Relaxed structures from a DFT study of these cases:
- bis(ethylbenzene)molybdenum adsorbed on a full inhibitor layer of butylphosphonic acid (bound by BuPO3H2 → PC4H10O3* + ½ H2; 5.4 per nm²) on bare W(110)
- the reaction [C4H11O3P]* + Mo(PhEt)2 → [C4H11O3P]Mo(PhEt)* + PhEt (Mo(PhEt)2 = bis(ethylbenzene)molybdenum) at a full inhibitor layer of butylphosphonic acid (bound by BuPO3H2 → PC4H10O3* + ½ H2; 5.4 per nm²) on bare W(110)
- the reaction Mo(PhEt)2 → C16H19Mo* + H* (by C-H scission; Mo(PhEt)2 = bis(ethylbenzene)molybdenum) at a full inhibitor layer of butylphosphonic acid (bound by BuPO3H2 → PC4H10O3* + ½ H2; 5.4 per nm²) on bare W(110)
- bis(ethylbenzene)molybdenum adsorbed on a full inhibitor layer of butylphosphonic acid (bound by BuPO3H2 → PC4H10O3* + ½ H2; 5.4 per nm²), less one molecule per cell, on bare W(110)
- the reaction Mo(PhEt)2 → C16H19Mo* + H* (by C-H scission; Mo(PhEt)2 = bis(ethylbenzene)molybdenum) at a full inhibitor layer of butylphosphonic acid (bound by BuPO3H2 → PC4H10O3* + ½ H2; 5.4 per nm²), less one molecule per cell, on bare W(110)
- the reaction [C4H10O3P]* + Mo(PhEt)2 → [C4H10O3P]Mo(PhEt)* + PhEt (Mo(PhEt)2 = bis(ethylbenzene)molybdenum) at a full inhibitor layer of butylphosphonic acid (bound by BuPO3H2 → PC4H10O3* + ½ H2; 5.4 per nm²), less one molecule per cell, on bare W(110)

They can include metastable forms and reference structures, such as a clean host or a free molecule. Learned potentials proposed many of the starting structures, and made any amorphous part.

A slab (C48H100MoO24P8W84), relaxed in r2SCAN+rVV10 with the first 42 atoms held:
265
Lattice="12.9382 0 0 -5.9863 11.47 0 0 0 35" pbc="T T F"
W 3.862 0.273 6
W 11.586 0.819 6
W 6.373 1.365 6
W 1.159 1.912 6
W 8.883 2.458 6
W 3.669 3.004 6
W -1.545 3.55 6
W 6.179 4.096 6
W 0.965 4.643 6
W 8.69 5.189 6
W 3.476 5.735 6
W -1.738 6.281 6
W 5.986 6.827 6
W 0.772 7.374 6
W 8.497 7.92 6
W 3.283 8.466 6
W -1.931 9.012 6
W 5.793 9.558 6
W 0.579 10.104 6
W -4.635 10.651 6
W 3.09 11.197 6
W 0 0 8.235
W 7.724 0.546 8.235
W 2.51 1.092 8.235
W 10.235 1.639 8.235
W 5.021 2.185 8.235
W -0.193 2.731 8.235
W 7.531 3.277 8.235
W 2.317 3.823 8.235
W 10.042 4.37 8.235
W 4.828 4.916 8.235
W -0.386 5.462 8.235
W 7.338 6.008 8.235
W 2.124 6.554 8.235
W -3.09 7.101 8.235
W 4.635 7.647 8.235
W -0.579 8.193 8.235
W 7.145 8.739 8.235
W 1.931 9.285 8.235
W -3.283 9.832 8.235
W 4.441 10.378 8.235
W -0.772 10.924 8.235
W 8.485 7.907 10.447
W -1.929 9.017 10.441
W 3.859 0.28 10.465
W 11.592 0.833 10.478
W 6.379 1.369 10.48
W 1.152 1.906 10.474
W 8.903 2.471 10.473
W 3.67 3.009 10.474
W -1.551 3.525 10.462
W 6.186 4.105 10.474
W 0.966 4.641 10.47
W 8.691 5.18 10.479
W 3.48 5.742 10.471
W -1.727 6.273 10.453
W 5.977 6.822 10.473
W 0.787 7.396 10.465
W 3.278 8.46 10.469
W 5.779 9.557 10.48
W 0.574 10.1 10.46
W -4.648 10.654 10.456
W 3.09 11.201 10.485
W -0.394 5.448 12.546
W 7.701 0.551 12.608
W 2.342 3.83 12.625
W -3.054 7.133 12.61
W -3.309 9.815 12.571
W 4.44 10.361 12.618
W -0.797 10.924 12.648
W 0.008 0.005 12.676
W 2.529 1.056 12.675
W 10.242 1.645 12.726
W 5.016 2.197 12.666
W -0.182 2.716 12.702
W 7.551 3.279 12.681
W 10.055 4.374 12.704
W 4.853 4.929 12.702
W 7.385 5.995 12.699
W 2.079 6.574 12.663
W 4.605 7.626 12.692
W -0.575 8.19 12.668
W 7.118 8.714 12.655
W 1.941 9.328 12.698
O 10.043 1.394 14.836
O 0.05 2.699 14.85
O 7.472 3.193 14.783
O 9.955 4.736 14.834
O 5.018 5.018 14.799
O 7.695 5.991 14.782
O -3.048 7.257 14.772
O -0.446 8.134 14.783
O 7.095 8.76 14.768
O 1.868 9.262 14.825
O -3.314 9.773 14.827
O -1.039 10.901 14.827
O 2.706 0.8 14.858
O 5.028 2.302 14.856
O 2.439 3.638 14.909
O 1.661 6.731 14.893
O 4.54 7.49 14.89
O 6.937 11.319 14.851
H -3.085 8.797 15.027
H 3.205 3.043 15.093
H 6.258 0.165 15.269
P 9.149 5.999 15.257
P 0.994 8.108 15.294
H 4.564 9.023 15.285
P -2.485 11.057 15.301
O 7.004 0.821 15.415
P 6.437 2.31 15.441
O 4.897 9.972 15.353
P 6.491 9.98 15.43
H 0.919 5.607 15.503
P 1.051 3.418 15.693
P 4.716 6.198 15.699
H 12.288 0.926 15.905
H 10.092 3.769 15.881
H 2.642 6.187 15.936
O 0.58 4.836 16.098
P 10.303 1.637 16.287
O 3.407 5.915 16.529
O 11.752 1.19 16.71
O 10.138 3.125 16.697
H 6.684 5.617 16.791
H 6.432 7.322 16.858
H 1.293 1.495 16.975
C 5.932 6.366 17.015
H -1.706 8.951 16.965
H 8.245 0.807 17.134
H 5.933 3.837 17.124
C 9.16 5.997 17.052
C 0.915 8.114 17.093
C -2.444 10.968 17.091
C 1.458 2.55 17.199
C 6.404 2.853 17.159
H 7.609 9.005 17.246
C 6.996 9.908 17.172
H -1.779 5.206 17.341
H -5.26 10.751 17.318
H 3.576 11.153 17.325
H 4.425 0.068 17.378
C 9.285 0.733 17.441
H 2.532 2.683 17.369
H 7.455 3.016 17.427
H 8.59 5.114 17.356
H 8.581 6.867 17.375
H 0.552 7.122 17.385
H 0.125 8.819 17.352
H 2.682 0.024 17.505
H 3.05 7.981 17.451
H -1.911 6.928 17.611
C -2.318 9.549 17.646
H -3.3 9.067 17.664
H 2.353 9.57 17.702
C -2.427 5.977 17.761
C 2.182 8.502 17.855
H 4.643 1.939 17.989
H 5.2 9.142 18.123
H 6.1 0.969 18.17
C 5.714 1.995 18.208
H -0.385 3.14 18.171
C 5.952 9.922 18.284
H 5.427 10.875 18.261
C 0.667 2.988 18.43
C 5.422 6.22 18.447
H 4.751 5.358 18.517
H 4.81 7.085 18.72
H 1.057 3.948 18.778
C 9.477 1.22 18.88
H 9.15 2.263 18.955
H -0.763 10.078 19.034
H 0.335 1.009 19.142
H 10.543 1.225 19.143
H 1.206 6.218 19.127
C -1.722 9.543 19.052
C -2.643 5.712 19.249
H 7.089 5.125 19.253
H 7.289 6.851 19.32
H -1.491 8.513 19.343
H 9.77 4.753 19.353
H 2.929 6.222 19.447
C 2.059 8.207 19.351
C 0.77 1.938 19.527
C 6.55 6.056 19.458
H 7.665 0.3 19.584
C 5.897 2.553 19.615
H 5.469 3.559 19.649
H -0.667 4.942 19.644
C 6.616 9.748 19.647
H 1.828 1.725 19.726
H -3.325 6.471 19.657
C 1.992 6.722 19.689
H 1.171 8.717 19.743
H 7.075 8.756 19.703
H 7.443 10.46 19.727
H 6.968 2.674 19.812
H 3.115 10.814 19.848
H -2.941 11.178 19.802
C 8.716 0.367 19.886
H 2.913 8.651 19.873
C -1.36 5.673 20.059
H -0.852 6.641 20.057
C -2.643 10.167 20.089
H -3.55 9.571 20.2
H 4.178 1.633 20.563
H 5.653 0.676 20.684
C 5.261 1.697 20.698
H -0.987 2.526 20.656
C 0.077 2.33 20.823
H 1.785 6.566 20.751
H 4.82 9.276 20.778
C 5.674 9.957 20.82
H 5.283 10.976 20.82
C 6.049 6.064 20.896
H 5.316 5.269 21.064
H -1.549 5.399 21.099
H 5.556 7.012 21.131
H -2.172 10.228 21.072
C 8.816 0.904 21.306
H 0.513 3.237 21.25
H 8.381 1.905 21.383
H 9.858 0.981 21.625
H 0.16 1.534 21.567
H 6.864 5.93 21.61
H -2.631 7.339 21.575
H 5.447 2.109 21.692
H -0.226 8.938 21.689
H 7.922 8.029 21.821
H 6.183 9.798 21.773
H 8.295 0.261 22.02
H 10.504 3.764 22.476
C -2.967 7.79 22.5
C 8.618 8.186 22.637
H 1.238 8.49 22.569
C 0.182 8.745 22.684
H 8.182 4.295 22.777
H -0.515 6.706 22.777
H 0.114 9.673 23.256
C -0.592 7.619 23.374
H 11.626 1.782 23.494
C 10.763 3.781 23.539
H -1.212 4.293 23.625
C -2.041 7.973 23.557
C 8.397 4.678 23.77
C 8.177 8.787 23.841
H 9.932 1.829 23.998
H 7.139 9.077 23.959
C 10.889 2.349 24.065
H 6.379 5.407 24.11
C 9.711 4.544 24.292
H -0.148 7.402 24.35
Mo 9.11 6.771 24.353
C 7.374 5.301 24.527
C -2.499 8.569 24.764
C -3.849 8.979 24.905
H 11.196 2.348 25.113
C 9.986 5.064 25.582
H -1.805 8.705 25.586
C 7.659 5.801 25.819
H -4.185 9.421 25.835
H -1.946 4.988 25.982
C 8.969 5.691 26.345
H 6.884 6.296 26.393
H 9.197 6.097 27.324

A slab (C48H100MoO24P8W84), relaxed in r2SCAN+rVV10 with the first 42 atoms held:
265
Lattice="12.9382 0 0 -5.9863 11.47 0 0 0 35" pbc="T T F"
W 3.862 0.273 6
W 11.586 0.819 6
W 6.373 1.365 6
W 1.159 1.912 6
W 8.883 2.458 6
W 3.669 3.004 6
W -1.545 3.55 6
W 6.179 4.096 6
W 0.965 4.643 6
W 8.69 5.189 6
W 3.476 5.735 6
W -1.738 6.281 6
W 5.986 6.827 6
W 0.772 7.374 6
W 8.497 7.92 6
W 3.283 8.466 6
W -1.931 9.012 6
W 5.793 9.558 6
W 0.579 10.104 6
W -4.635 10.651 6
W 3.09 11.197 6
W 0 0 8.235
W 7.724 0.546 8.235
W 2.51 1.092 8.235
W 10.235 1.639 8.235
W 5.021 2.185 8.235
W -0.193 2.731 8.235
W 7.531 3.277 8.235
W 2.317 3.823 8.235
W 10.042 4.37 8.235
W 4.828 4.916 8.235
W -0.386 5.462 8.235
W 7.338 6.008 8.235
W 2.124 6.554 8.235
W -3.09 7.101 8.235
W 4.635 7.647 8.235
W -0.579 8.193 8.235
W 7.145 8.739 8.235
W 1.931 9.285 8.235
W -3.283 9.832 8.235
W 4.441 10.378 8.235
W -0.772 10.924 8.235
W 8.491 7.915 10.45
W -1.924 9.02 10.449
W 3.855 0.276 10.472
W 11.593 0.834 10.473
W 6.375 1.37 10.479
W 1.149 1.905 10.476
W 8.9 2.468 10.468
W 3.664 3.01 10.479
W -1.553 3.525 10.463
W 6.179 4.103 10.471
W 0.964 4.641 10.476
W 8.689 5.176 10.471
W 3.478 5.74 10.475
W -1.724 6.275 10.453
W 5.979 6.821 10.476
W 0.786 7.395 10.468
W 3.282 8.456 10.458
W 5.786 9.558 10.478
W 0.573 10.102 10.452
W -4.642 10.654 10.466
W 3.092 11.201 10.476
W 7.695 0.555 12.607
W 2.326 3.835 12.64
W -0.394 5.449 12.556
W -3.049 7.123 12.571
W -3.3 9.808 12.635
W 4.446 10.361 12.593
W 0.008 -0.001 12.683
W 2.526 1.061 12.684
W 10.237 1.635 12.717
W 5.02 2.207 12.674
W -0.202 2.71 12.703
W 7.556 3.283 12.669
W 10.05 4.368 12.691
W 4.844 4.925 12.716
W 7.378 5.992 12.673
W 2.08 6.58 12.665
W 4.613 7.63 12.687
W -0.566 8.194 12.686
W 7.135 8.714 12.663
W 1.943 9.333 12.664
W -0.802 10.927 12.653
O 1.902 9.337 14.743
O 10.037 1.307 14.821
O 5.091 2.306 14.833
O 7.526 3.194 14.762
O 5.032 5.024 14.813
O 7.647 6.009 14.8
O -3.029 7.207 14.818
O 7.152 8.744 14.775
O -3.266 9.805 14.804
O -1.027 10.964 14.786
O 6.953 11.307 14.839
O 2.742 0.876 14.852
O -0.055 2.666 14.875
O 9.93 4.729 14.86
O 1.697 6.804 14.902
O 4.572 7.495 14.882
O -0.398 8.188 14.863
H 2.872 2.74 15.046
O 2.347 3.579 14.955
H -3.264 8.157 15.046
H 6.272 0.168 15.207
O 7.057 0.799 15.322
P 9.072 5.924 15.291
P 1.06 8.197 15.304
H 4.678 8.95 15.33
P -2.499 11.06 15.265
P 6.496 2.293 15.409
H 0.892 5.707 15.379
O 4.988 9.902 15.497
P 6.573 9.965 15.462
P 0.908 3.486 15.673
P 4.71 6.203 15.705
H 12.287 0.916 15.92
H 10.018 3.636 15.933
O 0.423 4.934 15.886
H 2.634 6.255 15.884
P 10.265 1.506 16.283
O 3.379 5.954 16.499
O 11.723 1.115 16.722
O 10.029 2.989 16.719
H 6.647 5.655 16.922
H 6.343 7.358 16.974
H -1.371 9.129 16.954
H 8.222 0.613 17.099
C 6.516 2.819 17.132
H 6.105 3.83 17.091
C 9.128 5.978 17.074
C 5.86 6.384 17.083
C 1.336 8.414 17.08
H 2.413 8.623 17.107
C -2.385 11.021 17.06
H 1.344 1.732 17.18
H -1.882 6.901 17.232
H 7.893 9.139 17.228
C 7.171 9.959 17.171
H 3.566 10.96 17.223
H 4.413 0.237 17.299
C 1.296 2.819 17.292
H -1.824 5.157 17.293
H 0.85 9.361 17.344
H -5.193 10.88 17.282
C 9.264 0.53 17.4
H 7.581 2.923 17.373
H 8.597 5.093 17.432
H 8.557 6.852 17.406
H 2.317 3.171 17.493
H -3.287 11.447 17.502
C -2.394 6.024 17.633
H -2.973 9.026 17.642
C -2.064 9.637 17.63
H 1.442 6.375 17.774
H 4.723 2.044 18.036
C 1.022 7.328 18.1
H 6.115 0.975 18.186
C 5.803 2.026 18.215
H -0.056 7.178 18.181
H 5.46 10.69 18.237
H -0.629 2.854 18.261
H 5.587 8.944 18.26
C 6.17 9.869 18.317
C 0.384 3.213 18.452
H 0.33 4.304 18.527
H 4.695 5.259 18.511
C 5.23 6.215 18.466
H 4.459 6.976 18.621
C 9.45 0.934 18.865
H 9.101 1.963 19.005
C -1.472 9.694 19.039
H -0.557 10.3 19.013
H 10.515 0.944 19.132
C -2.424 6.061 19.155
H 2.669 7.932 19.334
H -1.159 8.687 19.333
H 7.014 5.515 19.445
H 10.54 3.926 19.486
H 8.919 4.607 19.467
H -1.406 6.213 19.528
H -3.005 6.935 19.48
C 1.612 7.672 19.467
H 1.673 11.387 19.481
H 1.072 1.552 19.628
C 6.084 2.597 19.6
H 5.776 3.645 19.612
C 6.244 6.279 19.599
H 6.768 7.24 19.564
H 7.618 9.131 19.724
C 6.892 9.949 19.656
H 3.136 10.464 19.727
H -5.451 10.869 19.68
C 8.702 0.002 19.812
C 0.908 2.628 19.761
H 7.167 2.6 19.77
C 9.949 4.795 19.781
H -2.778 11.241 19.841
H 1.131 8.574 19.864
H 1.893 3.059 19.979
H 1.997 5.635 20.089
C -2.42 10.241 20.096
H -3.29 9.591 20.205
C 1.499 6.532 20.468
H 4.299 1.873 20.594
H 5.684 0.793 20.74
C 5.384 1.844 20.721
H 0.454 6.273 20.66
H -0.991 2.361 20.771
H 5.284 10.772 20.838
C -0.029 2.854 20.94
H 9.946 4.872 20.869
H 5.345 9.012 20.853
C 5.96 9.916 20.854
H 5.099 5.117 21.034
C 5.6 6.088 20.967
H -0.229 3.919 21.088
H -1.937 10.302 21.074
H 4.839 6.851 21.153
C 8.739 0.469 21.261
H 8.429 7.346 21.31
H 8.25 1.438 21.378
H 1.954 6.789 21.427
H 9.766 0.583 21.619
H -2.05 6.982 21.576
H 5.619 2.272 21.698
H 6.338 6.137 21.772
H 6.516 9.946 21.793
H 0.391 2.457 21.867
H 2.248 11.232 21.924
H 7.863 3.88 22.019
C 8.895 7.475 22.281
H -0.014 8.726 22.311
H 10.296 3.446 22.405
C -2.653 7.258 22.433
C 8.288 4.01 23.009
C 9.667 3.774 23.226
H -0.213 6.397 23.196
H 7.044 7.996 23.295
C 8.111 7.841 23.403
C 0.202 8.508 23.36
H 1.283 8.395 23.464
C -2.023 7.4 23.697
H -0.667 3.998 23.837
C -0.534 7.244 23.811
H 6.412 4.613 23.926
Mo 9.186 5.903 23.907
H -0.109 9.373 23.951
H 11.609 1.589 24.089
C 7.467 4.426 24.087
C 10.253 3.967 24.504
C -1.23 3.665 24.715
C 8.727 7.994 24.67
H -0.272 7.003 24.845
C -2.818 7.775 24.812
C -0.981 2.173 24.944
H 0.082 1.968 25.084
C 8.033 4.602 25.374
H 8.133 8.275 25.531
H -0.861 4.243 25.566
C 9.417 4.376 25.578
H 11.422 1.819 25.827
H -2.351 7.886 25.784
H 7.41 4.921 26.201
H 9.849 4.527 26.561

A slab (C32H80O24P8W84), relaxed in r2SCAN+rVV10 with the first 42 atoms held:
228
Lattice="12.9382 0 0 -5.9863 11.47 0 0 0 30" pbc="T T F"
W 3.862 0.273 6
W 11.586 0.819 6
W 6.373 1.365 6
W 1.159 1.912 6
W 8.883 2.458 6
W 3.669 3.004 6
W -1.545 3.55 6
W 6.179 4.096 6
W 0.965 4.643 6
W 8.69 5.189 6
W 3.476 5.735 6
W -1.738 6.281 6
W 5.986 6.827 6
W 0.772 7.374 6
W 8.497 7.92 6
W 3.283 8.466 6
W -1.931 9.012 6
W 5.793 9.558 6
W 0.579 10.104 6
W -4.635 10.651 6
W 3.09 11.197 6
W 0 0 8.235
W 7.724 0.546 8.235
W 2.51 1.092 8.235
W 10.235 1.639 8.235
W 5.021 2.185 8.235
W -0.193 2.731 8.235
W 7.531 3.277 8.235
W 2.317 3.823 8.235
W 10.042 4.37 8.235
W 4.828 4.916 8.235
W -0.386 5.462 8.235
W 7.338 6.008 8.235
W 2.124 6.554 8.235
W -3.09 7.101 8.235
W 4.635 7.647 8.235
W -0.579 8.193 8.235
W 7.145 8.739 8.235
W 1.931 9.285 8.235
W -3.283 9.832 8.235
W 4.441 10.378 8.235
W -0.772 10.924 8.235
W -1.924 9.019 10.449
W 3.855 0.275 10.47
W 11.592 0.833 10.473
W 6.376 1.369 10.478
W 1.149 1.906 10.475
W 8.9 2.468 10.468
W 3.664 3.01 10.476
W -1.554 3.526 10.464
W 6.18 4.104 10.471
W 0.964 4.642 10.475
W 8.689 5.177 10.473
W 3.478 5.74 10.474
W -1.725 6.276 10.455
W 5.98 6.821 10.477
W 0.786 7.396 10.468
W 8.492 7.914 10.452
W 3.282 8.456 10.459
W 5.786 9.557 10.478
W 0.573 10.101 10.452
W -4.642 10.653 10.465
W 3.092 11.201 10.477
W 7.694 0.555 12.608
W 2.326 3.837 12.637
W -0.394 5.45 12.556
W -3.049 7.12 12.577
W -3.301 9.807 12.635
W 4.448 10.361 12.596
W 0.009 0 12.682
W 2.526 1.062 12.68
W 10.237 1.635 12.717
W 5.019 2.208 12.668
W -0.202 2.71 12.701
W 7.558 3.284 12.667
W 10.052 4.368 12.694
W 4.844 4.926 12.712
W 7.381 5.992 12.681
W 2.079 6.581 12.663
W 4.613 7.63 12.686
W -0.568 8.194 12.686
W 7.135 8.714 12.665
W 1.942 9.333 12.666
W -0.804 10.927 12.65
O 1.899 9.332 14.746
O 2.74 0.881 14.846
O 10.034 1.315 14.819
O 5.087 2.309 14.824
O 7.525 3.198 14.76
O 5.035 5.024 14.807
O 7.659 6.007 14.813
O -3.021 7.201 14.842
O 7.149 8.747 14.779
O -3.272 9.807 14.793
O -1.032 10.966 14.785
O 6.956 11.312 14.84
O -0.052 2.664 14.871
O 2.349 3.588 14.941
O 9.938 4.727 14.873
O 1.688 6.8 14.902
O 4.572 7.495 14.881
O -0.403 8.189 14.859
H 2.887 2.759 15.037
H -3.272 8.148 15.057
H 6.266 0.17 15.197
O 7.053 0.801 15.303
P 9.08 5.918 15.316
P 1.054 8.193 15.304
H 4.668 8.961 15.317
P -2.506 11.061 15.256
P 6.493 2.296 15.397
H 0.885 5.7 15.389
O 4.977 9.915 15.464
P 6.565 9.971 15.457
P 0.914 3.481 15.668
P 4.709 6.202 15.7
H 12.281 0.918 15.923
H 10.023 3.641 15.939
O 0.426 4.925 15.899
H 2.631 6.253 15.875
P 10.257 1.509 16.282
O 3.377 5.949 16.489
O 11.713 1.112 16.724
O 10.027 2.99 16.724
H 6.638 5.64 16.917
H -1.392 9.112 16.918
H 6.347 7.345 16.975
H 8.206 0.611 17.066
H 1.375 1.71 17.142
C 6.498 2.812 17.122
H 6.096 3.826 17.081
C 9.116 5.956 17.107
C 5.857 6.374 17.08
C 1.32 8.407 17.083
H 2.394 8.634 17.114
C -2.408 11.001 17.05
H 7.859 9.147 17.247
C 7.131 9.961 17.179
H 3.547 10.962 17.213
H 4.388 0.21 17.312
C 1.326 2.795 17.271
H 0.817 9.344 17.35
H -5.246 10.888 17.314
C 9.243 0.532 17.384
H 7.559 2.904 17.385
H 8.584 5.061 17.444
H -1.824 5.172 17.361
H 8.525 6.818 17.433
H -1.925 6.915 17.355
H 2.349 3.147 17.461
H -3.316 11.419 17.489
H -3.004 8.995 17.577
C -2.095 9.607 17.594
C -2.425 6.013 17.715
H 1.466 6.367 17.768
H 4.679 2.032 17.957
C 1.025 7.309 18.097
H 6.067 0.965 18.152
C 5.751 2.015 18.176
H -0.049 7.134 18.176
H 5.518 8.925 18.198
H 5.389 10.671 18.207
H -0.58 2.806 18.277
C 6.098 9.849 18.293
C 0.434 3.17 18.452
H 0.376 4.259 18.542
H 4.671 5.257 18.495
C 5.22 6.204 18.46
H 4.46 6.975 18.618
C 9.4 0.939 18.851
H 9.053 1.969 18.98
C -1.528 9.638 19.012
H -0.618 10.253 19.014
H 10.458 0.944 19.142
C -2.477 5.999 19.242
H 2.654 7.954 19.335
H -1.213 8.63 19.293
H 6.985 5.462 19.444
H 1.6 11.416 19.437
H 10.589 3.853 19.46
H 8.941 4.461 19.517
C 1.606 7.661 19.466
H 1.152 1.496 19.59
C 5.977 2.578 19.573
H 5.646 3.619 19.583
H -1.473 6.2 19.63
C 6.232 6.244 19.596
H -3.111 6.823 19.595
H 6.778 7.192 19.564
C 0.99 2.571 19.74
H 7.498 9.089 19.735
C 6.766 9.9 19.661
H 3.044 10.472 19.707
H -5.594 10.827 19.741
C 8.624 0.016 19.784
H 7.052 2.601 19.781
C 9.969 4.676 19.817
H -2.871 11.158 19.807
H 1.981 3.002 19.934
H 1.098 8.544 19.871
H 2.061 5.633 20.073
H -3.367 9.499 20.139
C -2.502 10.16 20.057
H 4.172 1.804 20.491
C 1.528 6.508 20.457
H 0.492 6.209 20.636
H 5.576 0.756 20.683
C 5.252 1.8 20.66
H 5.129 8.939 20.706
H -0.883 2.301 20.795
C 5.775 9.814 20.809
H 5.132 10.695 20.827
C 0.086 2.787 20.943
H 9.997 4.678 20.909
H 5.098 5.088 21.044
C 5.574 6.069 20.958
H -2.036 10.222 21.042
H -0.102 3.851 21.106
H 4.792 6.816 21.114
C 8.647 0.483 21.233
H 8.174 1.463 21.337
H 1.967 6.771 21.421
H 9.67 0.578 21.605
H 5.437 2.227 21.648
H 6.294 6.163 21.773
H 6.278 9.748 21.776
H 0.529 2.38 21.854
H 2.132 11.258 21.888
